Relaxed surfaces of InTa7O19 (P-6c2)

Miller indices refer to the conventional cell with roughly a = 6.3 Å, c = 20.2 Å. A slab's termination, or an adsorbate's site, needn't be the most stable one. Unless it was free, the lattice is the bulk crystal's, which may come from another functional.

A (0001) slab with H added as an adsorbate (1 H, 4 In, 76 O and 28 Ta atoms, net moment 0.5 μB), relaxed in r2SCAN with the first 89 atoms held:
109
Lattice="6.1899 0 0 0 10.7211 0 0 0 34.9108" pbc="T T F"
O 0.648 1.628 5.974
O 1.171 5.348 6.013
O 0.776 9.086 6.1
O 3.292 8.879 7.397
Ta 0.747 1.788 7.669
Ta 1.16 5.301 7.717
O 5.997 3.663 7.782
O 3.316 5.297 7.843
Ta 1.211 9.125 7.752
O 2.336 0.282 7.92
O 4.559 1.677 7.903
O 2.256 3.104 7.958
O 5.594 6.145 8.124
O 1.836 7.187 8.153
Ta 4.227 10.42 8.222
O 0.006 0.025 8.279
Ta 4.112 3.548 8.265
Ta 4.02 7.186 8.29
O 5.384 8.616 8.34
O 0.458 1.976 10.088
O 4.358 3.804 10.1
O 1.239 4.785 10.125
O 3.72 7.272 10.149
O 4.082 10.276 10.077
O 1.492 9.313 10.159
Ta 0.13 3.565 11.102
In 0.065 0.069 11.158
Ta 2.962 8.979 11.295
In 3.033 5.321 11.364
O 5.087 4.803 12.237
O 1.646 3.783 12.341
O 2.483 7.354 12.269
O 4.777 9.38 12.271
O 5.696 1.939 12.355
O 1.975 10.27 12.378
O 3.08 5.364 13.813
O 0.022 10.715 14.04
Ta 5.075 5.185 14.234
O 0.773 5.784 14.24
O 4.649 7.132 14.202
O 3.851 0.506 14.305
O 1.596 1.806 14.336
Ta 5.327 1.787 14.279
O 3.87 3.15 14.263
O 0.749 8.412 14.265
Ta 5.092 9.07 14.264
Ta 1.976 3.736 14.371
Ta 2.24 7.141 14.351
O 3.1 8.946 14.398
Ta 1.986 10.617 14.413
O 6.187 3.563 14.483
O 4.803 5.1 16.137
O 5.572 1.608 16.225
O 2.01 4.003 16.241
O 2.477 6.969 16.186
O 5.105 9.364 16.17
O 1.708 10.461 16.273
O 3.092 8.924 17.928
O 0.005 3.586 18.013
Ta 5.081 5.257 17.998
Ta 5.071 9.097 18.04
Ta 5.335 1.78 18.059
O 3.844 3.052 18.145
Ta 1.997 3.709 18.147
O 0.756 5.867 18.106
Ta 2.232 7.147 18.131
O 4.691 7.167 18.075
O 0.775 8.511 18.148
O 3.868 0.423 18.171
O 1.554 1.772 18.209
Ta 1.98 10.546 18.177
O 3.116 5.354 18.371
O 6.175 0.003 18.598
O 5.07 4.91 20.032
O 5.578 1.993 20.142
O 1.682 4.019 20.139
O 2.602 7.3 20.056
O 4.741 9.144 20.069
O 1.992 10.163 20.174
In 6.128 10.681 21.047
Ta 6.056 3.618 21.116
In 3.16 5.43 21.253
Ta 3.225 8.925 21.309
O 0.625 1.911 22.262
O 4.587 3.952 22.252
O 0.987 4.915 22.334
O 3.553 7.337 22.323
O 1.263 9.164 22.31
O 4.334 10.145 22.286
O 3.1 5.386 23.936
Ta 0.905 1.811 24.077
Ta 1.13 5.076 24.141
Ta 1.014 8.928 24.116
O 2.454 0.733 24.202
O 4.844 1.863 24.211
O 2.321 3.242 24.155
O 5.405 5.643 24.343
Ta 4.313 3.786 24.395
O 5.346 8.452 24.441
O 1.46 7.032 24.47
O 0.166 10.681 24.521
Ta 3.828 7.144 24.595
Ta 4.218 10.645 24.61
O 2.891 8.999 24.665
O 0.154 3.524 24.922
O 3.968 4.085 26.2
O 4.238 0.012 26.322
O 3.718 6.75 26.287
H 3.898 4.978 26.608

A (0001) slab with H added as an adsorbate (1 H, 4 In, 76 O and 28 Ta atoms, net moment 0.5 μB), relaxed in r2SCAN with the first 89 atoms held:
109
Lattice="6.1899 0 0 0 10.7211 0 0 0 34.9108" pbc="T T F"
O 0.648 1.628 5.974
O 1.171 5.348 6.013
O 0.776 9.086 6.1
O 3.292 8.879 7.397
Ta 0.747 1.788 7.669
Ta 1.16 5.301 7.717
O 5.997 3.663 7.782
O 3.316 5.297 7.843
Ta 1.211 9.125 7.752
O 2.336 0.282 7.92
O 4.559 1.677 7.903
O 2.256 3.104 7.958
O 5.594 6.145 8.124
O 1.836 7.187 8.153
Ta 4.227 10.42 8.222
O 0.006 0.025 8.279
Ta 4.112 3.548 8.265
Ta 4.02 7.186 8.29
O 5.384 8.616 8.34
O 0.458 1.976 10.088
O 4.358 3.804 10.1
O 1.239 4.785 10.125
O 3.72 7.272 10.149
O 4.082 10.276 10.077
O 1.492 9.313 10.159
Ta 0.13 3.565 11.102
In 0.065 0.069 11.158
Ta 2.962 8.979 11.295
In 3.033 5.321 11.364
O 5.087 4.803 12.237
O 1.646 3.783 12.341
O 2.483 7.354 12.269
O 4.777 9.38 12.271
O 5.696 1.939 12.355
O 1.975 10.27 12.378
O 3.08 5.364 13.813
O 0.022 10.715 14.04
Ta 5.075 5.185 14.234
O 0.773 5.784 14.24
O 4.649 7.132 14.202
O 3.851 0.506 14.305
O 1.596 1.806 14.336
Ta 5.327 1.787 14.279
O 3.87 3.15 14.263
O 0.749 8.412 14.265
Ta 5.092 9.07 14.264
Ta 1.976 3.736 14.371
Ta 2.24 7.141 14.351
O 3.1 8.946 14.398
Ta 1.986 10.617 14.413
O 6.187 3.563 14.483
O 4.803 5.1 16.137
O 5.572 1.608 16.225
O 2.01 4.003 16.241
O 2.477 6.969 16.186
O 5.105 9.364 16.17
O 1.708 10.461 16.273
O 3.092 8.924 17.928
O 0.005 3.586 18.013
Ta 5.081 5.257 17.998
Ta 5.071 9.097 18.04
Ta 5.335 1.78 18.059
O 3.844 3.052 18.145
Ta 1.997 3.709 18.147
O 0.756 5.867 18.106
Ta 2.232 7.147 18.131
O 4.691 7.167 18.075
O 0.775 8.511 18.148
O 3.868 0.423 18.171
O 1.554 1.772 18.209
Ta 1.98 10.546 18.177
O 3.116 5.354 18.371
O 6.175 0.003 18.598
O 5.07 4.91 20.032
O 5.578 1.993 20.142
O 1.682 4.019 20.139
O 2.602 7.3 20.056
O 4.741 9.144 20.069
O 1.992 10.163 20.174
In 6.128 10.681 21.047
Ta 6.056 3.618 21.116
In 3.16 5.43 21.253
Ta 3.225 8.925 21.309
O 0.625 1.911 22.262
O 4.587 3.952 22.252
O 0.987 4.915 22.334
O 3.553 7.337 22.323
O 1.263 9.164 22.31
O 4.334 10.145 22.286
O 2.535 0.713 24.088
Ta 0.93 1.799 24.051
O 4.887 1.754 24.134
O 2.299 3.213 24.067
Ta 1.028 8.889 24.108
Ta 1.101 5.04 24.16
O 3.056 5.359 24.285
O 5.313 8.528 24.405
Ta 4.251 10.628 24.413
O 5.403 5.631 24.506
O 1.42 7.033 24.468
Ta 4.279 3.732 24.594
O 0.234 10.664 24.561
Ta 3.845 7.148 24.721
O 2.899 9.032 24.668
O 0.158 3.464 24.926
O 4.218 0.09 26.277
O 3.946 3.473 26.266
O 3.772 7.057 26.428
H 4.261 0.878 26.83

A (0001) slab (4 In, 76 O and 28 Ta atoms), relaxed in r2SCAN with the first 89 atoms held:
108
Lattice="6.1899 0 0 0 10.7211 0 0 0 34.9108" pbc="T T F"
O 0.648 1.628 5.974
O 1.171 5.348 6.013
O 0.776 9.086 6.1
O 3.292 8.879 7.397
Ta 0.747 1.788 7.669
Ta 1.16 5.301 7.717
O 5.997 3.663 7.782
O 3.316 5.297 7.843
Ta 1.211 9.125 7.752
O 2.336 0.282 7.92
O 4.559 1.677 7.903
O 2.256 3.104 7.958
O 5.594 6.145 8.124
O 1.836 7.187 8.153
Ta 4.227 10.42 8.222
O 0.006 0.025 8.279
Ta 4.112 3.548 8.265
Ta 4.02 7.186 8.29
O 5.384 8.616 8.34
O 0.458 1.976 10.088
O 4.358 3.804 10.1
O 1.239 4.785 10.125
O 3.72 7.272 10.149
O 4.082 10.276 10.077
O 1.492 9.313 10.159
Ta 0.13 3.565 11.102
In 0.065 0.069 11.158
Ta 2.962 8.979 11.295
In 3.033 5.321 11.364
O 5.087 4.803 12.237
O 1.646 3.783 12.341
O 2.483 7.354 12.269
O 4.777 9.38 12.271
O 5.696 1.939 12.355
O 1.975 10.27 12.378
O 3.08 5.364 13.813
O 0.022 10.715 14.04
Ta 5.075 5.185 14.234
O 0.773 5.784 14.24
O 4.649 7.132 14.202
O 3.851 0.506 14.305
O 1.596 1.806 14.336
Ta 5.327 1.787 14.279
O 3.87 3.15 14.263
O 0.749 8.412 14.265
Ta 5.092 9.07 14.264
Ta 1.976 3.736 14.371
Ta 2.24 7.141 14.351
O 3.1 8.946 14.398
Ta 1.986 10.617 14.413
O 6.187 3.563 14.483
O 4.803 5.1 16.137
O 5.572 1.608 16.225
O 2.01 4.003 16.241
O 2.477 6.969 16.186
O 5.105 9.364 16.17
O 1.708 10.461 16.273
O 3.092 8.924 17.928
O 0.005 3.586 18.013
Ta 5.081 5.257 17.998
Ta 5.071 9.097 18.04
Ta 5.335 1.78 18.059
O 3.844 3.052 18.145
Ta 1.997 3.709 18.147
O 0.756 5.867 18.106
Ta 2.232 7.147 18.131
O 4.691 7.167 18.075
O 0.775 8.511 18.148
O 3.868 0.423 18.171
O 1.554 1.772 18.209
Ta 1.98 10.546 18.177
O 3.116 5.354 18.371
O 6.175 0.003 18.598
O 5.07 4.91 20.032
O 5.578 1.993 20.142
O 1.682 4.019 20.139
O 2.602 7.3 20.056
O 4.741 9.144 20.069
O 1.992 10.163 20.174
In 6.128 10.681 21.047
Ta 6.056 3.618 21.116
In 3.16 5.43 21.253
Ta 3.225 8.925 21.309
O 0.625 1.911 22.262
O 4.587 3.952 22.252
O 0.987 4.915 22.334
O 3.553 7.337 22.323
O 1.263 9.164 22.31
O 4.334 10.145 22.286
Ta 0.923 1.826 24.121
O 2.289 3.257 24.07
O 3.102 5.385 24.128
Ta 1.016 8.908 24.146
Ta 1.133 5.058 24.189
O 2.499 0.786 24.29
O 4.931 1.826 24.259
O 5.431 5.642 24.493
O 1.465 7.036 24.506
O 5.35 8.463 24.456
O 2.9 9.024 24.629
O 0.22 10.657 24.566
Ta 4.306 3.766 24.66
Ta 3.84 7.148 24.741
Ta 4.252 10.662 24.694
O 0.197 3.518 25.014
O 3.869 3.73 26.31
O 3.737 6.984 26.436
O 4.265 10.708 26.399

A (0001) slab (4 In, 76 O and 28 Ta atoms), relaxed in HSE06+D4 with the first 89 atoms held:
108
Lattice="6.1899 0 0 0 10.7211 0 0 0 34.9108" pbc="T T F"
O 0.648 1.628 5.974
O 1.171 5.348 6.013
O 0.776 9.086 6.1
O 3.292 8.879 7.397
Ta 0.747 1.788 7.669
Ta 1.16 5.301 7.717
O 5.997 3.663 7.782
O 3.316 5.297 7.843
Ta 1.211 9.125 7.752
O 2.336 0.282 7.92
O 4.559 1.677 7.903
O 2.256 3.104 7.958
O 5.594 6.145 8.124
O 1.836 7.187 8.153
Ta 4.227 10.42 8.222
O 0.006 0.025 8.279
Ta 4.112 3.548 8.265
Ta 4.02 7.186 8.29
O 5.384 8.616 8.34
O 0.458 1.976 10.088
O 4.358 3.804 10.1
O 1.239 4.785 10.125
O 3.72 7.272 10.149
O 4.082 10.276 10.077
O 1.492 9.313 10.159
Ta 0.13 3.565 11.102
In 0.065 0.069 11.158
Ta 2.962 8.979 11.295
In 3.033 5.321 11.364
O 5.087 4.803 12.237
O 1.646 3.783 12.341
O 2.483 7.354 12.269
O 4.777 9.38 12.271
O 5.696 1.939 12.355
O 1.975 10.27 12.378
O 3.08 5.364 13.813
O 0.022 10.715 14.04
Ta 5.075 5.185 14.234
O 0.773 5.784 14.24
O 4.649 7.132 14.202
O 3.851 0.506 14.305
O 1.596 1.806 14.336
Ta 5.327 1.787 14.279
O 3.87 3.15 14.263
O 0.749 8.412 14.265
Ta 5.092 9.07 14.264
Ta 1.976 3.736 14.371
Ta 2.24 7.141 14.351
O 3.1 8.946 14.398
Ta 1.986 10.617 14.413
O 6.187 3.563 14.483
O 4.803 5.1 16.137
O 5.572 1.608 16.225
O 2.01 4.003 16.241
O 2.477 6.969 16.186
O 5.105 9.364 16.17
O 1.708 10.461 16.273
O 3.092 8.924 17.928
O 0.005 3.586 18.013
Ta 5.081 5.257 17.998
Ta 5.071 9.097 18.04
Ta 5.335 1.78 18.059
O 3.844 3.052 18.145
Ta 1.997 3.709 18.147
O 0.756 5.867 18.106
Ta 2.232 7.147 18.131
O 4.691 7.167 18.075
O 0.775 8.511 18.148
O 3.868 0.423 18.171
O 1.554 1.772 18.209
Ta 1.98 10.546 18.177
O 3.116 5.354 18.371
O 6.175 0.003 18.598
O 5.07 4.91 20.032
O 5.578 1.993 20.142
O 1.682 4.019 20.139
O 2.602 7.3 20.056
O 4.741 9.144 20.069
O 1.992 10.163 20.174
In 6.128 10.681 21.047
Ta 6.056 3.618 21.116
In 3.16 5.43 21.253
Ta 3.225 8.925 21.309
O 0.625 1.911 22.262
O 4.587 3.952 22.252
O 0.987 4.915 22.334
O 3.553 7.337 22.323
O 1.263 9.164 22.31
O 4.334 10.145 22.286
Ta 0.916 1.828 24.115
O 2.277 3.264 24.066
O 3.096 5.384 24.123
Ta 1.015 8.903 24.136
O 4.933 1.828 24.244
Ta 1.13 5.059 24.18
O 2.492 0.797 24.292
O 5.358 8.455 24.431
O 5.428 5.636 24.474
O 1.462 7.036 24.483
O 0.215 10.657 24.527
Ta 4.301 3.767 24.642
O 2.902 9.024 24.597
Ta 3.848 7.148 24.716
Ta 4.245 10.671 24.67
O 0.188 3.52 24.986
O 3.875 3.728 26.289
O 3.739 7 26.405
O 4.276 10.701 26.368

A (0001) slab with H added as an adsorbate (1 H, 4 In, 76 O and 28 Ta atoms, net moment 1 μB), relaxed in HSE06+D4 with the first 89 atoms held:
109
Lattice="6.1899 0 0 0 10.7211 0 0 0 34.9108" pbc="T T F"
O 0.648 1.628 5.974
O 1.171 5.348 6.013
O 0.776 9.086 6.1
O 3.292 8.879 7.397
Ta 0.747 1.788 7.669
Ta 1.16 5.301 7.717
O 5.997 3.663 7.782
O 3.316 5.297 7.843
Ta 1.211 9.125 7.752
O 2.336 0.282 7.92
O 4.559 1.677 7.903
O 2.256 3.104 7.958
O 5.594 6.145 8.124
O 1.836 7.187 8.153
Ta 4.227 10.42 8.222
O 0.006 0.025 8.279
Ta 4.112 3.548 8.265
Ta 4.02 7.186 8.29
O 5.384 8.616 8.34
O 0.458 1.976 10.088
O 4.358 3.804 10.1
O 1.239 4.785 10.125
O 3.72 7.272 10.149
O 4.082 10.276 10.077
O 1.492 9.313 10.159
Ta 0.13 3.565 11.102
In 0.065 0.069 11.158
Ta 2.962 8.979 11.295
In 3.033 5.321 11.364
O 5.087 4.803 12.237
O 1.646 3.783 12.341
O 2.483 7.354 12.269
O 4.777 9.38 12.271
O 5.696 1.939 12.355
O 1.975 10.27 12.378
O 3.08 5.364 13.813
O 0.022 10.715 14.04
Ta 5.075 5.185 14.234
O 0.773 5.784 14.24
O 4.649 7.132 14.202
O 3.851 0.506 14.305
O 1.596 1.806 14.336
Ta 5.327 1.787 14.279
O 3.87 3.15 14.263
O 0.749 8.412 14.265
Ta 5.092 9.07 14.264
Ta 1.976 3.736 14.371
Ta 2.24 7.141 14.351
O 3.1 8.946 14.398
Ta 1.986 10.617 14.413
O 6.187 3.563 14.483
O 4.803 5.1 16.137
O 5.572 1.608 16.225
O 2.01 4.003 16.241
O 2.477 6.969 16.186
O 5.105 9.364 16.17
O 1.708 10.461 16.273
O 3.092 8.924 17.928
O 0.005 3.586 18.013
Ta 5.081 5.257 17.998
Ta 5.071 9.097 18.04
Ta 5.335 1.78 18.059
O 3.844 3.052 18.145
Ta 1.997 3.709 18.147
O 0.756 5.867 18.106
Ta 2.232 7.147 18.131
O 4.691 7.167 18.075
O 0.775 8.511 18.148
O 3.868 0.423 18.171
O 1.554 1.772 18.209
Ta 1.98 10.546 18.177
O 3.116 5.354 18.371
O 6.175 0.003 18.598
O 5.07 4.91 20.032
O 5.578 1.993 20.142
O 1.682 4.019 20.139
O 2.602 7.3 20.056
O 4.741 9.144 20.069
O 1.992 10.163 20.174
In 6.128 10.681 21.047
Ta 6.056 3.618 21.116
In 3.16 5.43 21.253
Ta 3.225 8.925 21.309
O 0.625 1.911 22.262
O 4.587 3.952 22.252
O 0.987 4.915 22.334
O 3.553 7.337 22.323
O 1.263 9.164 22.31
O 4.334 10.145 22.286
O 3.101 5.388 23.937
Ta 0.907 1.815 24.068
O 2.317 3.256 24.146
Ta 1.134 5.077 24.13
Ta 1.009 8.919 24.107
O 2.46 0.756 24.201
O 4.852 1.869 24.201
O 5.406 5.637 24.327
Ta 4.317 3.791 24.377
O 5.352 8.447 24.427
O 1.462 7.032 24.453
O 0.169 10.681 24.489
Ta 3.832 7.147 24.581
O 2.89 9.004 24.632
Ta 4.217 10.657 24.591
O 0.153 3.527 24.893
O 3.977 4.085 26.18
O 4.248 0.009 26.296
O 3.719 6.765 26.267
H 3.909 4.969 26.596
